Relaxed structures: Fdd2 Au2O3(010) on Fd-3m Si(110)

2 cells of Au2O3(010) on 2 of Si(110), with [001] along [1-10]; the film is strained by +3.0% and −0.2% in the plane and −0.7% along its normal. The learned potential PET-MAD placed the film on the substrate, for up to three pairs of terminations. DFT then relaxed up to 6 Å on each side of the interface, with the rest of the substrate held and the rest of the film rigid, and the same atoms of each slab alone.

The interface (28 Au, 4 H, 42 O and 48 Si atoms), relaxed in r2SCAN+rVV10:
122
Lattice="3.8403 0 0 0 10.862 0 0 0 60.48" pbc="T T F"
H 0.008 2.223 7.873
H 1.932 4.58 7.873
H 0.008 7.654 7.873
H 1.932 10.011 7.873
Si 1.927 0.02 9.089
Si 0.008 1.355 9.09
Si 1.927 5.451 9.089
Si 0.008 6.786 9.09
Si 0.006 2.723 10.989
Si 1.927 4.077 10.988
Si 0.006 8.154 10.989
Si 1.927 9.508 10.988
Si 1.922 0.004 12.903
Si 0.004 1.359 12.902
Si 1.922 5.435 12.903
Si 0.004 6.79 12.902
Si 0 2.716 14.816
Si 1.92 4.073 14.816
Si 0 8.146 14.816
Si 1.92 9.504 14.816
Si 1.92 0 16.736
Si 0 1.358 16.736
Si 1.92 5.431 16.736
Si 0 6.789 16.736
Si 0 2.716 18.657
Si 1.92 4.073 18.657
Si 0 8.146 18.657
Si 1.92 9.504 18.657
Si 1.92 0 20.577
Si 0 1.358 20.577
Si 1.92 5.431 20.577
Si 0 6.789 20.577
Si 0 2.716 22.497
Si 1.92 4.073 22.497
Si 0 8.146 22.497
Si 1.92 9.504 22.497
Si 1.92 0 24.417
Si 0 1.358 24.417
Si 1.92 5.431 24.417
Si 0 6.789 24.417
Si 1.925 3.998 26.276
Si 3.813 8.222 26.296
Si 0.013 2.651 26.373
Si 1.901 9.575 26.408
Si 1.825 5.446 28.084
Si 3.763 6.765 28.104
Si 0.039 1.38 28.381
Si 1.984 10.861 28.439
Si 1.645 4.21 30.027
Si 0.269 8.012 30.028
Si 3.534 2.907 30.19
Si 2.152 9.347 30.319
O 3.005 1.856 31.408
O 0.583 7.036 31.398
Au 0.339 0.24 31.693
Au 2.101 5.667 31.817
O 1.709 9.598 31.982
O 3.499 4.334 32.267
Au 0.436 8.235 33.033
Au 2.468 2.866 33.115
O 1.189 1.384 33.581
O 2.876 6.887 33.627
O 2.038 4.115 34.632
O 0.212 9.521 34.581
Au 1.602 0.177 35.079
Au 3.433 5.617 35.096
O 2.773 1.609 35.714
O 0.823 7.024 35.665
Au 3.488 8.48 36.247
Au 1.55 3.039 36.262
O 0.164 4.522 36.699
O 2.084 9.953 36.699
O 1.122 1.808 37.807
O 3.042 7.239 37.807
Au 2.523 0.311 38.262
Au 0.603 5.742 38.262
O 1.812 4.305 38.848
O 3.732 9.736 38.848
Au 0.603 2.867 39.436
Au 2.523 8.298 39.436
O 3.045 1.368 39.891
O 1.124 6.799 39.891
O 0.165 4.082 41.001
O 2.085 9.513 41.001
Au 3.482 0.147 41.457
Au 1.562 5.578 41.457
O 0.852 1.581 42.047
O 2.772 7.013 42.047
Au 3.482 3.022 42.628
Au 1.562 8.453 42.628
O 2.084 4.522 43.086
O 0.164 9.953 43.086
O 3.042 1.808 44.195
O 1.122 7.239 44.195
Au 0.603 0.311 44.65
Au 2.523 5.742 44.65
O 3.732 4.305 45.236
O 1.812 9.736 45.236
Au 2.523 2.867 45.823
Au 0.603 8.298 45.823
O 1.124 1.368 46.279
O 3.045 6.799 46.279
O 2.085 4.082 47.389
O 0.165 9.513 47.389
Au 1.557 0.136 47.85
Au 3.477 5.567 47.85
O 2.755 1.583 48.424
O 0.835 7.014 48.424
Au 1.533 3.017 48.999
Au 3.453 8.448 48.999
O 0.132 4.488 49.477
O 2.052 9.919 49.477
O 1.006 1.771 50.491
O 2.926 7.202 50.491
Au 2.36 0.319 51.098
Au 0.44 5.75 51.098
O 1.546 4.289 51.841
O 3.466 9.72 51.841
Au 0.229 2.847 52.067
Au 2.149 8.278 52.067
O 2.728 1.526 52.589
O 0.808 6.957 52.589

The strained slab of Fdd2 Au2O3(010) alone (28 Au and 42 O atoms), relaxed in r2SCAN+rVV10:
70
Lattice="3.8403 0 0 0 10.862 0 0 0 34.56" pbc="T T F"
O 2.709 1.689 6.745
O 0.789 7.12 6.745
Au 0.201 0.348 7.262
Au 2.121 5.779 7.262
O 3.427 4.331 7.551
O 1.507 9.762 7.551
Au 2.31 2.864 8.238
Au 0.39 8.295 8.238
O 0.958 1.439 8.848
O 2.878 6.87 8.848
O 2.006 4.126 9.854
O 0.086 9.557 9.854
Au 1.47 0.173 10.332
Au 3.39 5.604 10.332
O 2.684 1.604 10.913
O 0.764 7.035 10.913
Au 1.496 3.057 11.477
Au 3.416 8.488 11.477
O 0.106 4.541 11.934
O 2.027 9.972 11.934
O 1.064 1.827 13.043
O 2.984 7.258 13.043
Au 2.466 0.331 13.498
Au 0.546 5.761 13.498
O 1.755 4.325 14.084
O 3.675 9.756 14.084
Au 0.545 2.886 14.672
Au 2.466 8.317 14.672
O 2.987 1.387 15.127
O 1.067 6.818 15.127
O 0.107 4.101 16.237
O 2.027 9.532 16.237
Au 3.424 0.166 16.693
Au 1.504 5.597 16.693
O 0.795 1.601 17.283
O 2.715 7.032 17.283
Au 3.425 3.041 17.864
Au 1.504 8.472 17.864
O 2.027 4.541 18.322
O 0.106 9.972 18.322
O 2.984 1.827 19.431
O 1.064 7.258 19.431
Au 0.546 0.331 19.886
Au 2.466 5.761 19.886
O 3.675 4.325 20.472
O 1.755 9.756 20.472
Au 2.466 2.886 21.059
Au 0.545 8.317 21.059
O 1.067 1.387 21.515
O 2.987 6.818 21.515
O 2.027 4.101 22.625
O 0.107 9.532 22.625
Au 1.5 0.155 23.086
Au 3.42 5.586 23.086
O 2.697 1.603 23.66
O 0.777 7.034 23.66
Au 1.475 3.036 24.235
Au 3.396 8.467 24.235
O 0.074 4.508 24.713
O 1.995 9.939 24.713
O 0.948 1.79 25.727
O 2.868 7.221 25.727
Au 2.303 0.338 26.334
Au 0.383 5.769 26.334
O 1.489 4.309 27.076
O 3.409 9.739 27.076
Au 0.172 2.867 27.303
Au 2.092 8.298 27.303
O 2.671 1.546 27.825
O 0.751 6.977 27.825
